Relaxed structures from a DFT study of interstitial H at the coincidence interface of NiAl(110) with Ru(0001)

They can include metastable forms and reference structures, such as a clean host or a free molecule. Learned potentials proposed many of the starting structures, and made any amorphous part.

A periodic cell (Al56HNi56Ru60), relaxed in r2SCAN with the first 31 atoms held:
173
Lattice="0 8.0993 0 -11.4542 -4.0497 0 -1.27 0 22.9982" pbc="T T T"
Ru -9.828 -2.694 18.972
Ru -12.131 -1.323 18.952
Ru -7.493 -1.332 18.971
Ru -9.79 0.001 18.965
Ru -5.289 0.001 19.039
Ru -12.131 1.324 18.952
Ru -7.493 1.334 18.971
Ru -2.93 1.272 18.964
Ru -9.828 2.695 18.972
Ru -5.188 2.766 18.962
Ru -12.036 4.05 19.011
Ru -7.566 4.05 18.987
Ru -5.188 5.334 18.962
Ru -2.93 6.829 18.964
Ru -2.924 4.05 19.089
Al -11.429 -2.161 21.174
Al -8.602 -2.043 21.175
Ni -7.287 0.001 21.225
Ni -4.118 0.001 21.246
Ni -1.669 0.001 21.24
Al -5.777 1.871 21.181
Al -8.602 2.044 21.175
Al -11.429 2.162 21.174
Al -2.874 2.252 21.186
Ni -9.928 4.05 21.223
Ni -4.55 4.05 21.21
Ni -1.196 4.05 21.193
Al -2.874 5.849 21.186
Al -5.777 6.229 21.181
Ni -10.062 0.001 21.402
Ni -7.091 4.05 21.38
Ni -8.767 -2.038 0.234
Ni -5.887 -1.997 0.236
Al -4.441 0.008 0.217
Ni -5.885 2.017 0.238
Ni -3.028 2.044 0.206
Ni -0.17 2.045 0.204
Ni -8.764 2.057 0.235
Al -10.218 4.057 0.2
Al -1.598 4.057 0.217
Ni -3.022 6.075 0.207
Ni -0.175 6.074 0.204
Al -10.203 0.013 0.301
Al -7.324 0.01 0.278
Al -1.604 0.014 0.302
Al -7.315 4.06 0.26
Al -4.447 4.062 0.312
Ni -8.764 4.07 2.247
Al -10.191 -2.008 2.265
Al -7.321 -2.005 2.27
Ni -8.756 0.022 2.288
Ni -5.875 0.02 2.261
Ni -3.03 0.022 2.282
Ni -0.158 0.022 2.273
Al -10.192 2.05 2.265
Al -7.32 2.045 2.272
Al -4.45 2.042 2.27
Al -1.593 2.047 2.262
Ni -5.888 4.072 2.287
Ni -3.008 4.07 2.281
Ni -0.176 4.071 2.28
Al -4.448 6.098 2.267
Al -1.594 6.094 2.263
Ni -11.614 -1.998 4.296
Ni -8.751 -1.992 4.292
Al -10.186 0.027 4.299
Al -7.303 0.027 4.298
Al -4.456 0.027 4.301
Al -1.588 0.027 4.298
Ni -8.75 2.046 4.296
Ni -11.613 2.054 4.297
Ni -5.882 2.058 4.299
Ni -3.017 2.05 4.3
Al -10.176 4.077 4.291
Al -7.327 4.076 4.292
Al -4.443 4.077 4.297
Al -1.589 4.078 4.3
Ni -5.879 6.095 4.292
Ni -3.018 6.104 4.3
Al -10.183 -1.994 6.326
Al -7.303 -1.988 6.309
Ni -11.62 0.033 6.318
Ni -8.74 0.033 6.308
Ni -5.868 0.035 6.349
Ni -3.021 0.034 6.321
Al -10.18 2.062 6.327
Al -7.313 2.057 6.322
Al -4.441 2.055 6.327
Al -1.582 2.06 6.334
Ni -11.6 4.083 6.313
Ni -8.755 4.084 6.325
Ni -5.875 4.081 6.303
Ni -3.004 4.083 6.322
Al -4.442 6.113 6.327
Al -1.584 6.107 6.334
Ni -8.714 -1.993 8.327
Al -10.179 0.043 8.284
Al -7.318 0.05 8.346
Al -1.573 0.042 8.293
Al -7.312 4.091 8.304
Al -4.437 4.094 8.302
Ni -11.613 -1.974 8.401
Al -4.415 0.045 8.394
Ni -5.868 2.049 8.355
Ni -11.605 2.062 8.39
Ni -8.746 2.088 8.366
Ni -3.015 2.084 8.383
Al -10.183 4.097 8.373
Al -1.577 4.094 8.38
Ni -5.869 6.143 8.357
Ni -3.011 6.104 8.387
Ni -8.825 0.09 10.245
Ni -5.873 4.125 10.184
Al -10.044 -2.085 10.335
Ni -2.805 0.055 10.336
Ni -11.778 4.104 10.336
Al -7.29 -1.923 10.419
Ni -11.355 0.04 10.38
Ni -5.938 0.043 10.37
Al -7.271 2.038 10.42
Al -4.49 1.97 10.423
Al -10.139 2.243 10.414
Al -1.622 2.299 10.41
Ni -8.589 4.091 10.379
Ni -3.25 4.094 10.405
Al -1.593 5.9 10.402
Al -4.465 6.235 10.431
H -11.377 -2.775 11.648
Ru -1.416 4.066 12.508
Ru -5.957 -1.353 12.624
Ru -10.566 -1.27 12.623
Ru -8.193 -0.005 12.608
Ru -3.737 -0.005 12.618
Ru -10.576 1.274 12.636
Ru -1.434 1.283 12.644
Ru -5.953 1.352 12.632
Ru -8.28 2.725 12.637
Ru -3.641 2.719 12.646
Ru -10.481 4.012 12.559
Ru -5.97 4.042 12.632
Ru -8.277 5.376 12.63
Ru -3.647 5.389 12.648
Ru -1.387 6.812 12.645
Ru -9.806 -2.693 14.739
Ru -7.508 -1.352 14.743
Ru -12.101 -1.347 14.718
Ru -9.774 0 14.725
Ru -7.507 1.35 14.74
Ru -2.937 1.344 14.739
Ru -12.098 1.352 14.717
Ru -9.808 2.689 14.744
Ru -5.212 2.712 14.732
Ru -7.511 4.052 14.719
Ru -5.215 5.388 14.729
Ru -2.929 6.758 14.724
Ru -5.238 -0.001 14.755
Ru -12.071 4.05 14.777
Ru -2.929 4.049 14.777
Ru -3.711 -0.001 16.839
Ru -10.539 4.049 16.846
Ru -1.396 4.052 16.816
Ru -5.969 -1.358 16.862
Ru -10.561 -1.339 16.872
Ru -8.258 -0.003 16.878
Ru -10.561 1.336 16.875
Ru -1.39 1.344 16.884
Ru -5.967 1.357 16.863
Ru -8.269 2.7 16.864
Ru -3.673 2.698 16.882
Ru -5.997 4.048 16.885
Ru -8.269 5.396 16.866
Ru -3.672 5.402 16.878
Ru -1.39 6.755 16.881

A periodic cell (Al56HNi56Ru60), relaxed in r2SCAN with the first 31 atoms held:
173
Lattice="0 8.0993 0 -11.4542 -4.0497 0 -1.27 0 22.9982" pbc="T T T"
Ru -9.828 -2.694 18.972
Ru -12.131 -1.323 18.952
Ru -7.493 -1.332 18.971
Ru -9.79 0.001 18.965
Ru -5.289 0.001 19.039
Ru -12.131 1.324 18.952
Ru -7.493 1.334 18.971
Ru -2.93 1.272 18.964
Ru -9.828 2.695 18.972
Ru -5.188 2.766 18.962
Ru -12.036 4.05 19.011
Ru -7.566 4.05 18.987
Ru -5.188 5.334 18.962
Ru -2.93 6.829 18.964
Ru -2.924 4.05 19.089
Al -11.429 -2.161 21.174
Al -8.602 -2.043 21.175
Ni -7.287 0.001 21.225
Ni -4.118 0.001 21.246
Ni -1.669 0.001 21.24
Al -5.777 1.871 21.181
Al -8.602 2.044 21.175
Al -11.429 2.162 21.174
Al -2.874 2.252 21.186
Ni -9.928 4.05 21.223
Ni -4.55 4.05 21.21
Ni -1.196 4.05 21.193
Al -2.874 5.849 21.186
Al -5.777 6.229 21.181
Ni -10.062 0.001 21.402
Ni -7.091 4.05 21.38
Ni -8.771 -2.034 0.234
Ni -5.892 -1.993 0.236
Al -4.447 0.012 0.217
Ni -5.89 2.021 0.237
Ni -3.035 2.048 0.206
Ni -0.174 2.049 0.204
Ni -8.767 2.06 0.234
Al -10.222 4.06 0.199
Al -1.604 4.06 0.217
Ni -3.027 6.079 0.206
Ni -0.181 6.077 0.203
Al -10.207 0.018 0.3
Al -7.329 0.014 0.278
Al -1.61 0.019 0.301
Al -7.32 4.064 0.26
Al -4.452 4.067 0.311
Ni -8.772 4.078 2.246
Al -10.199 -2 2.264
Al -7.33 -1.997 2.271
Ni -8.763 0.031 2.288
Ni -5.885 0.028 2.263
Ni -3.042 0.03 2.281
Ni -0.167 0.03 2.271
Al -4.461 2.05 2.271
Al -10.2 2.057 2.263
Al -7.328 2.053 2.272
Al -1.604 2.054 2.261
Ni -5.898 4.08 2.286
Ni -3.02 4.079 2.281
Ni -0.185 4.079 2.278
Al -4.459 6.106 2.268
Al -1.604 6.102 2.262
Ni -11.627 -1.987 4.293
Ni -8.761 -1.98 4.294
Ni -5.896 -1.993 4.295
Al -10.198 0.038 4.296
Al -7.317 0.039 4.301
Al -4.472 0.039 4.304
Al -1.601 0.039 4.294
Ni -11.624 2.065 4.292
Ni -8.762 2.058 4.294
Ni -5.896 2.07 4.302
Ni -3.032 2.061 4.301
Al -10.189 4.089 4.287
Al -7.341 4.088 4.292
Al -4.458 4.088 4.298
Al -1.602 4.089 4.297
Ni -3.033 6.116 4.297
Al -10.201 -1.979 6.321
Al -7.33 -1.973 6.323
Ni -11.636 0.048 6.312
Ni -8.761 0.048 6.311
Ni -3.033 0.048 6.317
Al -10.197 2.075 6.325
Al -7.333 2.072 6.325
Al -4.459 2.07 6.331
Al -1.598 2.074 6.331
Ni -11.614 4.098 6.307
Ni -8.778 4.097 6.321
Ni -5.896 4.099 6.301
Ni -3.017 4.097 6.321
Al -4.46 6.128 6.327
Al -1.595 6.121 6.324
Ni -5.893 0.048 6.356
Al -10.206 0.057 8.285
Al -1.586 0.057 8.288
Al -7.344 4.114 8.294
Al -4.451 4.113 8.297
Ni -11.625 -1.965 8.39
Ni -8.784 -1.98 8.355
Al -7.351 0.066 8.354
Al -4.433 0.07 8.379
Ni -11.626 2.077 8.39
Ni -8.772 2.101 8.372
Ni -5.896 2.069 8.359
Ni -3.019 2.101 8.389
Al -10.21 4.103 8.375
Al -1.589 4.102 8.38
Ni -3.007 6.12 8.366
Ni -5.891 6.168 8.36
Ni -5.901 4.155 10.149
Ni -8.888 0.092 10.264
Ni -2.836 0.093 10.319
Al -10.165 -2.158 10.402
Al -7.373 -1.86 10.393
Ni -11.377 0.044 10.383
Ni -5.936 0.057 10.359
Al -7.292 2.039 10.425
Al -4.515 2.008 10.424
Al -10.166 2.265 10.419
Al -1.607 2.294 10.422
Ni -11.833 4.095 10.37
Ni -8.605 4.104 10.376
Ni -3.237 4.102 10.392
Al -1.607 5.912 10.403
Al -4.422 6.279 10.389
H -5.852 5.241 11.437
Ru -10.492 4.059 12.538
Ru -1.409 4.061 12.522
Ru -5.949 -1.354 12.603
Ru -10.571 -1.269 12.639
Ru -8.188 -0.003 12.609
Ru -3.722 -0.002 12.617
Ru -10.566 1.279 12.635
Ru -5.949 1.344 12.636
Ru -1.371 1.287 12.639
Ru -8.287 2.727 12.635
Ru -3.62 2.708 12.645
Ru -8.286 5.37 12.637
Ru -3.626 5.392 12.639
Ru -1.368 6.821 12.644
Ru -5.969 3.988 12.667
Ru -9.803 -2.69 14.735
Ru -7.5 -1.354 14.742
Ru -12.095 -1.349 14.716
Ru -9.768 0.003 14.727
Ru -2.919 1.339 14.727
Ru -12.093 1.353 14.717
Ru -7.503 1.35 14.744
Ru -9.806 2.695 14.739
Ru -7.513 4.047 14.728
Ru -5.205 5.384 14.734
Ru -2.925 6.757 14.718
Ru -5.23 -0.008 14.753
Ru -5.196 2.692 14.751
Ru -2.926 4.048 14.775
Ru -12.064 4.052 14.778
Ru -3.705 -0.003 16.84
Ru -10.536 4.051 16.844
Ru -1.393 4.051 16.815
Ru -5.964 -1.361 16.863
Ru -10.558 -1.338 16.871
Ru -8.254 -0.004 16.877
Ru -10.559 1.338 16.875
Ru -1.385 1.343 16.883
Ru -5.963 1.351 16.866
Ru -8.268 2.7 16.864
Ru -3.665 2.696 16.884
Ru -5.992 4.044 16.886
Ru -8.266 5.397 16.869
Ru -3.668 5.402 16.88
Ru -1.387 6.756 16.881

A periodic cell (Al56HNi56Ru60), relaxed in r2SCAN with the first 31 atoms held:
173
Lattice="0 8.0993 0 -11.4542 -4.0497 0 -1.27 0 22.9982" pbc="T T T"
Ru -9.828 -2.694 18.972
Ru -12.131 -1.323 18.952
Ru -7.493 -1.332 18.971
Ru -9.79 0.001 18.965
Ru -5.289 0.001 19.039
Ru -12.131 1.324 18.952
Ru -7.493 1.334 18.971
Ru -2.93 1.272 18.964
Ru -9.828 2.695 18.972
Ru -5.188 2.766 18.962
Ru -12.036 4.05 19.011
Ru -7.566 4.05 18.987
Ru -5.188 5.334 18.962
Ru -2.93 6.829 18.964
Ru -2.924 4.05 19.089
Al -11.429 -2.161 21.174
Al -8.602 -2.043 21.175
Ni -7.287 0.001 21.225
Ni -4.118 0.001 21.246
Ni -1.669 0.001 21.24
Al -5.777 1.871 21.181
Al -8.602 2.044 21.175
Al -11.429 2.162 21.174
Al -2.874 2.252 21.186
Ni -9.928 4.05 21.223
Ni -4.55 4.05 21.21
Ni -1.196 4.05 21.193
Al -2.874 5.849 21.186
Al -5.777 6.229 21.181
Ni -10.062 0.001 21.402
Ni -7.091 4.05 21.38
Ni -8.765 -2.032 0.234
Ni -5.886 -1.991 0.236
Al -4.439 0.014 0.217
Ni -5.882 2.023 0.237
Ni -8.76 2.063 0.234
Ni -3.028 2.05 0.207
Ni -0.166 2.051 0.205
Al -10.215 4.062 0.2
Al -1.596 4.062 0.217
Ni -3.02 6.081 0.206
Ni -0.174 6.079 0.203
Al -10.2 0.02 0.3
Al -7.322 0.017 0.278
Al -1.602 0.022 0.302
Al -7.313 4.067 0.26
Al -4.445 4.07 0.312
Ni -8.758 4.083 2.248
Al -10.185 -1.995 2.266
Al -7.317 -1.992 2.271
Ni -8.749 0.036 2.287
Ni -5.871 0.034 2.262
Ni -3.028 0.036 2.282
Ni -0.152 0.035 2.272
Al -10.186 2.062 2.263
Al -7.314 2.059 2.272
Al -4.447 2.055 2.272
Al -1.59 2.06 2.262
Ni -5.884 4.086 2.288
Ni -3.006 4.084 2.281
Ni -0.171 4.084 2.279
Al -4.446 6.111 2.268
Al -1.589 6.107 2.262
Ni -11.606 -1.98 4.295
Ni -8.741 -1.974 4.296
Ni -5.877 -1.986 4.298
Al -10.178 0.045 4.297
Al -7.298 0.046 4.3
Al -4.451 0.046 4.303
Al -1.581 0.046 4.295
Ni -11.603 2.072 4.292
Ni -8.742 2.065 4.295
Ni -5.877 2.075 4.301
Ni -3.012 2.069 4.302
Al -10.168 4.096 4.29
Al -7.321 4.095 4.295
Al -4.439 4.095 4.299
Al -1.582 4.096 4.298
Ni -3.013 6.122 4.297
Al -10.172 -1.97 6.324
Al -7.303 -1.965 6.326
Ni -11.608 0.057 6.313
Ni -8.734 0.057 6.31
Ni -3.007 0.057 6.317
Al -10.168 2.085 6.326
Al -7.305 2.082 6.326
Al -4.434 2.08 6.331
Al -1.573 2.084 6.332
Ni -11.587 4.108 6.309
Ni -8.748 4.106 6.329
Ni -5.871 4.107 6.307
Ni -2.993 4.106 6.32
Al -4.435 6.137 6.327
Al -1.567 6.131 6.322
Ni -5.867 0.053 6.351
Al -10.173 0.07 8.287
Al -1.555 0.071 8.289
Al -7.302 4.128 8.312
Al -4.423 4.126 8.3
Ni -11.59 -1.952 8.389
Ni -8.748 -1.968 8.357
Al -7.319 0.077 8.351
Al -4.4 0.09 8.376
Ni -11.592 2.089 8.387
Ni -8.735 2.117 8.373
Ni -5.865 2.079 8.36
Ni -2.991 2.115 8.392
Al -10.177 4.115 8.379
Al -1.557 4.114 8.376
Ni -2.972 6.136 8.359
Ni -5.855 6.182 8.37
Ni -5.847 4.211 10.181
Ni -8.838 0.109 10.254
Ni -2.779 0.113 10.334
Al -10.12 -2.134 10.403
Al -7.33 -1.867 10.409
Ni -11.345 0.053 10.386
Ni -5.925 0.072 10.36
Al -4.485 2.012 10.421
Al -7.252 2.076 10.427
Al -10.128 2.267 10.422
Al -1.563 2.305 10.421
Ni -11.783 4.108 10.364
Ni -8.577 4.115 10.383
Ni -3.19 4.107 10.378
Al -1.563 5.924 10.397
Al -4.367 6.337 10.364
H -5.277 5.23 11.704
Ru -10.498 4.059 12.546
Ru -1.412 4.06 12.527
Ru -10.585 -1.273 12.643
Ru -5.968 -1.34 12.609
Ru -8.204 -0.01 12.614
Ru -3.733 -0.002 12.611
Ru -10.583 1.28 12.636
Ru -5.957 1.339 12.639
Ru -1.383 1.284 12.638
Ru -8.3 2.719 12.637
Ru -3.631 2.706 12.646
Ru -8.292 5.373 12.637
Ru -3.636 5.388 12.614
Ru -1.381 6.825 12.642
Ru -6.01 3.953 12.661
Ru -9.811 -2.69 14.738
Ru -12.104 -1.35 14.719
Ru -7.508 -1.355 14.742
Ru -9.777 0.003 14.725
Ru -7.511 1.347 14.745
Ru -2.928 1.339 14.727
Ru -12.102 1.354 14.719
Ru -9.816 2.694 14.742
Ru -5.205 2.693 14.749
Ru -7.524 4.047 14.731
Ru -5.217 5.379 14.732
Ru -2.935 6.754 14.714
Ru -5.237 -0.01 14.758
Ru -2.933 4.05 14.773
Ru -12.071 4.051 14.774
Ru -3.709 -0.003 16.837
Ru -10.542 4.05 16.846
Ru -1.399 4.052 16.816
Ru -5.969 -1.363 16.863
Ru -10.563 -1.338 16.872
Ru -8.26 -0.005 16.878
Ru -10.563 1.337 16.875
Ru -1.39 1.342 16.882
Ru -5.967 1.351 16.866
Ru -8.273 2.699 16.865
Ru -3.67 2.697 16.883
Ru -5.997 4.044 16.885
Ru -8.271 5.398 16.871
Ru -3.673 5.401 16.877
Ru -1.392 6.756 16.88

A periodic cell (Al56HNi56Ru60), relaxed in r2SCAN with the first 31 atoms held:
173
Lattice="0 8.0993 0 -11.4542 -4.0497 0 -1.27 0 22.9982" pbc="T T T"
Ru -9.828 -2.694 18.972
Ru -12.131 -1.323 18.952
Ru -7.493 -1.332 18.971
Ru -9.79 0.001 18.965
Ru -5.289 0.001 19.039
Ru -12.131 1.324 18.952
Ru -7.493 1.334 18.971
Ru -2.93 1.272 18.964
Ru -9.828 2.695 18.972
Ru -5.188 2.766 18.962
Ru -12.036 4.05 19.011
Ru -7.566 4.05 18.987
Ru -5.188 5.334 18.962
Ru -2.93 6.829 18.964
Ru -2.924 4.05 19.089
Al -11.429 -2.161 21.174
Al -8.602 -2.043 21.175
Ni -7.287 0.001 21.225
Ni -4.118 0.001 21.246
Ni -1.669 0.001 21.24
Al -5.777 1.871 21.181
Al -8.602 2.044 21.175
Al -11.429 2.162 21.174
Al -2.874 2.252 21.186
Ni -9.928 4.05 21.223
Ni -4.55 4.05 21.21
Ni -1.196 4.05 21.193
Al -2.874 5.849 21.186
Al -5.777 6.229 21.181
Ni -10.062 0.001 21.402
Ni -7.091 4.05 21.38
Ni -8.775 -2.046 0.234
Ni -5.895 -2.005 0.236
Al -4.451 0.001 0.217
Ni -8.773 2.049 0.234
Ni -5.895 2.008 0.236
Ni -3.036 2.036 0.205
Ni -0.181 2.037 0.204
Al -10.227 4.05 0.199
Al -1.608 4.05 0.217
Ni -3.034 6.067 0.206
Ni -0.183 6.065 0.203
Al -10.212 0.002 0.299
Al -7.333 0 0.278
Al -1.614 0.002 0.302
Al -7.324 4.051 0.259
Al -4.456 4.051 0.312
Ni -8.781 4.051 2.245
Al -10.209 -2.028 2.263
Al -7.338 -2.024 2.27
Ni -8.772 0.001 2.287
Ni -5.893 0.001 2.261
Ni -3.049 0.001 2.281
Ni -0.176 0.001 2.273
Al -10.209 2.03 2.263
Al -7.338 2.026 2.27
Al -4.468 2.022 2.269
Al -1.612 2.027 2.262
Ni -5.907 4.051 2.285
Ni -3.027 4.05 2.281
Ni -0.194 4.051 2.277
Al -4.468 6.079 2.269
Al -1.612 6.075 2.262
Ni -11.637 -2.025 4.294
Ni -8.775 -2.021 4.293
Al -10.207 -0.001 4.293
Al -7.331 0 4.298
Al -4.485 0 4.302
Al -1.613 0 4.295
Ni -11.637 2.024 4.295
Ni -8.774 2.02 4.292
Ni -5.911 2.031 4.298
Ni -3.045 2.023 4.298
Al -10.202 4.049 4.288
Al -7.354 4.049 4.29
Al -4.473 4.049 4.295
Al -1.615 4.049 4.297
Ni -5.911 6.068 4.297
Ni -3.045 6.076 4.299
Al -10.211 -2.03 6.327
Al -7.349 -2.024 6.323
Ni -11.641 -0.002 6.302
Ni -8.773 -0.002 6.31
Ni -5.915 -0.002 6.349
Ni -3.05 -0.002 6.314
Al -10.21 2.027 6.327
Al -7.35 2.02 6.323
Al -4.48 2.018 6.325
Al -1.613 2.025 6.327
Ni -11.63 4.048 6.311
Ni -8.792 4.048 6.319
Ni -5.917 4.047 6.301
Ni -3.044 4.048 6.315
Al -4.48 6.077 6.325
Al -1.613 6.071 6.328
Al -10.215 -0.003 8.284
Al -1.61 -0.003 8.289
Al -7.361 4.047 8.299
Al -4.484 4.046 8.302
Al -1.608 4.049 8.341
Ni -11.642 -2.02 8.391
Ni -8.785 -2.044 8.373
Al -7.368 -0.003 8.363
Al -4.464 -0.002 8.371
Ni -11.639 2.015 8.393
Ni -8.786 2.038 8.372
Ni -5.919 2.001 8.356
Ni -3.049 2.047 8.374
Al -10.225 4.048 8.378
Ni -3.051 6.047 8.375
Ni -5.917 6.093 8.356
Ni -5.933 4.044 10.181
Ni -8.905 -0.003 10.277
Ni -2.926 -0.003 10.291
Al -10.181 -2.217 10.414
Al -7.327 -1.956 10.423
Ni -11.384 0.001 10.379
Ni -5.934 -0.001 10.368
Al -4.527 1.95 10.421
Al -7.331 1.951 10.424
Al -1.653 2.132 10.371
Al -10.179 2.217 10.414
Ni -11.858 4.049 10.379
Ni -8.606 4.049 10.384
Ni -3.261 4.048 10.394
Al -1.654 5.965 10.371
Al -4.529 6.145 10.422
H -1.547 4.049 10.777
Ru -10.487 4.053 12.536
Ru -10.55 -1.275 12.645
Ru -5.943 -1.348 12.627
Ru -8.175 0.005 12.609
Ru -3.718 0.007 12.618
Ru -10.551 1.283 12.647
Ru -1.357 1.293 12.642
Ru -5.943 1.356 12.628
Ru -8.273 2.737 12.634
Ru -3.634 2.706 12.646
Ru -5.947 4.057 12.632
Ru -1.397 4.055 12.575
Ru -8.273 5.371 12.634
Ru -3.635 5.4 12.65
Ru -1.357 6.814 12.64
Ru -9.797 -2.691 14.738
Ru -12.085 -1.353 14.721
Ru -7.498 -1.349 14.741
Ru -9.76 0.004 14.734
Ru -2.915 1.343 14.724
Ru -12.085 1.359 14.721
Ru -7.497 1.356 14.744
Ru -9.798 2.697 14.738
Ru -5.2 2.714 14.728
Ru -7.496 4.055 14.716
Ru -5.2 5.394 14.732
Ru -2.915 6.764 14.722
Ru -5.225 0.004 14.751
Ru -12.061 4.052 14.783
Ru -2.926 4.051 14.775
Ru -3.703 0.001 16.839
Ru -10.532 4.051 16.845
Ru -1.39 4.053 16.816
Ru -5.961 -1.356 16.862
Ru -10.554 -1.338 16.876
Ru -8.251 0 16.877
Ru -10.554 1.34 16.878
Ru -1.384 1.344 16.884
Ru -5.96 1.359 16.862
Ru -8.263 2.704 16.864
Ru -3.666 2.698 16.879
Ru -5.99 4.05 16.885
Ru -8.262 5.397 16.866
Ru -3.666 5.404 16.879
Ru -1.384 6.758 16.882

A periodic cell (Al56HNi56Ru60), relaxed in r2SCAN with the first 31 atoms held:
173
Lattice="0 8.0993 0 -11.4542 -4.0497 0 -1.27 0 22.9982" pbc="T T T"
Ru -9.828 -2.694 18.972
Ru -12.131 -1.323 18.952
Ru -7.493 -1.332 18.971
Ru -9.79 0.001 18.965
Ru -5.289 0.001 19.039
Ru -12.131 1.324 18.952
Ru -7.493 1.334 18.971
Ru -2.93 1.272 18.964
Ru -9.828 2.695 18.972
Ru -5.188 2.766 18.962
Ru -12.036 4.05 19.011
Ru -7.566 4.05 18.987
Ru -5.188 5.334 18.962
Ru -2.93 6.829 18.964
Ru -2.924 4.05 19.089
Al -11.429 -2.161 21.174
Al -8.602 -2.043 21.175
Ni -7.287 0.001 21.225
Ni -4.118 0.001 21.246
Ni -1.669 0.001 21.24
Al -5.777 1.871 21.181
Al -8.602 2.044 21.175
Al -11.429 2.162 21.174
Al -2.874 2.252 21.186
Ni -9.928 4.05 21.223
Ni -4.55 4.05 21.21
Ni -1.196 4.05 21.193
Al -2.874 5.849 21.186
Al -5.777 6.229 21.181
Ni -10.062 0.001 21.402
Ni -7.091 4.05 21.38
Ni -8.781 -2.056 0.234
Ni -5.9 -2.015 0.237
Al -4.458 -0.008 0.217
Ni -8.781 2.039 0.234
Ni -5.903 1.998 0.236
Ni -3.04 2.026 0.204
Ni -0.19 2.027 0.203
Al -10.234 4.041 0.199
Al -1.616 4.042 0.218
Ni -3.043 6.057 0.208
Ni -0.187 6.056 0.204
Al -10.219 -0.01 0.3
Al -7.34 -0.011 0.279
Al -1.621 -0.011 0.301
Al -7.33 4.041 0.259
Al -4.462 4.039 0.313
Ni -8.795 4.03 2.245
Al -10.223 -2.05 2.263
Al -7.351 -2.046 2.271
Ni -8.787 -0.022 2.289
Ni -5.906 -0.021 2.263
Ni -3.062 -0.023 2.28
Ni -0.189 -0.022 2.272
Al -10.222 2.008 2.265
Al -7.353 2.004 2.269
Al -4.481 2 2.268
Al -1.624 2.005 2.262
Ni -5.919 4.027 2.287
Ni -3.04 4.027 2.284
Ni -0.207 4.028 2.279
Al -4.481 6.056 2.272
Al -1.625 6.052 2.264
Ni -11.656 -2.058 4.296
Ni -8.797 -2.052 4.293
Al -10.23 -0.032 4.3
Al -7.353 -0.032 4.299
Al -4.504 -0.032 4.301
Al -1.632 -0.032 4.296
Ni -11.657 1.993 4.298
Ni -8.796 1.988 4.294
Ni -5.932 2.001 4.293
Ni -3.063 1.992 4.296
Al -10.223 4.018 4.289
Al -7.374 4.019 4.29
Al -4.49 4.019 4.299
Al -1.634 4.018 4.303
Ni -5.93 6.038 4.298
Ni -3.063 6.046 4.305
Al -10.237 -2.07 6.331
Al -7.377 -2.065 6.321
Ni -11.673 -0.042 6.32
Ni -8.798 -0.043 6.316
Ni -5.945 -0.043 6.349
Ni -3.078 -0.041 6.313
Al -10.236 1.985 6.331
Al -7.377 1.98 6.322
Al -4.514 1.979 6.313
Al -1.637 1.985 6.328
Ni -11.653 4.008 6.314
Ni -8.818 4.008 6.318
Ni -5.943 4.01 6.302
Ni -3.064 4.01 6.331
Al -4.504 6.036 6.327
Al -1.638 6.03 6.334
Al -10.246 -0.054 8.291
Al -1.643 -0.055 8.29
Ni -3.108 1.985 8.333
Al -7.39 3.994 8.296
Al -4.516 3.998 8.309
Ni -11.673 -2.08 8.4
Ni -8.808 -2.095 8.374
Al -7.402 -0.054 8.373
Al -4.499 -0.061 8.366
Ni -5.95 1.946 8.355
Ni -11.67 1.971 8.393
Ni -8.817 1.985 8.377
Al -10.253 3.999 8.378
Al -1.642 3.995 8.383
Ni -5.953 6.039 8.351
Ni -3.077 5.999 8.379
Ni -5.971 3.954 10.184
Ni -8.962 -0.066 10.298
Ni -2.968 -0.116 10.282
Al -1.782 2.089 10.328
Al -10.202 -2.284 10.408
Al -7.343 -2.003 10.42
Ni -11.459 -0.054 10.353
Ni -5.946 -0.051 10.367
Al -7.375 1.876 10.428
Al -4.548 1.895 10.418
Al -10.219 2.176 10.406
Ni -11.913 4.006 10.38
Ni -8.619 4.001 10.386
Ni -3.28 4.001 10.395
Al -1.673 5.826 10.416
Al -4.579 6.062 10.419
H -11.955 -1.228 11.644
Ru -10.48 4.043 12.528
Ru -1.416 4.099 12.548
Ru -10.476 -1.28 12.646
Ru -5.94 -1.341 12.631
Ru -8.158 0.015 12.612
Ru -3.702 0.026 12.623
Ru -1.346 1.295 12.624
Ru -5.932 1.361 12.623
Ru -8.257 2.74 12.637
Ru -3.624 2.712 12.636
Ru -5.927 4.075 12.63
Ru -8.261 5.364 12.636
Ru -3.617 5.405 12.642
Ru -1.347 6.819 12.639
Ru -10.54 1.285 12.653
Ru -9.789 -2.694 14.741
Ru -12.073 -1.344 14.723
Ru -7.49 -1.347 14.745
Ru -9.749 0.013 14.749
Ru -5.216 0.009 14.746
Ru -12.081 1.36 14.717
Ru -7.486 1.361 14.748
Ru -2.904 1.352 14.719
Ru -9.789 2.698 14.736
Ru -5.193 2.72 14.726
Ru -7.484 4.056 14.716
Ru -5.191 5.4 14.736
Ru -2.909 6.77 14.724
Ru -12.054 4.055 14.782
Ru -2.916 4.055 14.772
Ru -3.699 0.006 16.837
Ru -10.528 4.052 16.846
Ru -1.385 4.055 16.815
Ru -5.956 -1.353 16.862
Ru -10.549 -1.337 16.875
Ru -8.245 0.003 16.879
Ru -10.552 1.342 16.88
Ru -1.379 1.347 16.882
Ru -5.954 1.361 16.862
Ru -8.258 2.706 16.866
Ru -3.661 2.7 16.878
Ru -5.984 4.052 16.885
Ru -8.258 5.398 16.867
Ru -3.661 5.406 16.878
Ru -1.38 6.76 16.882
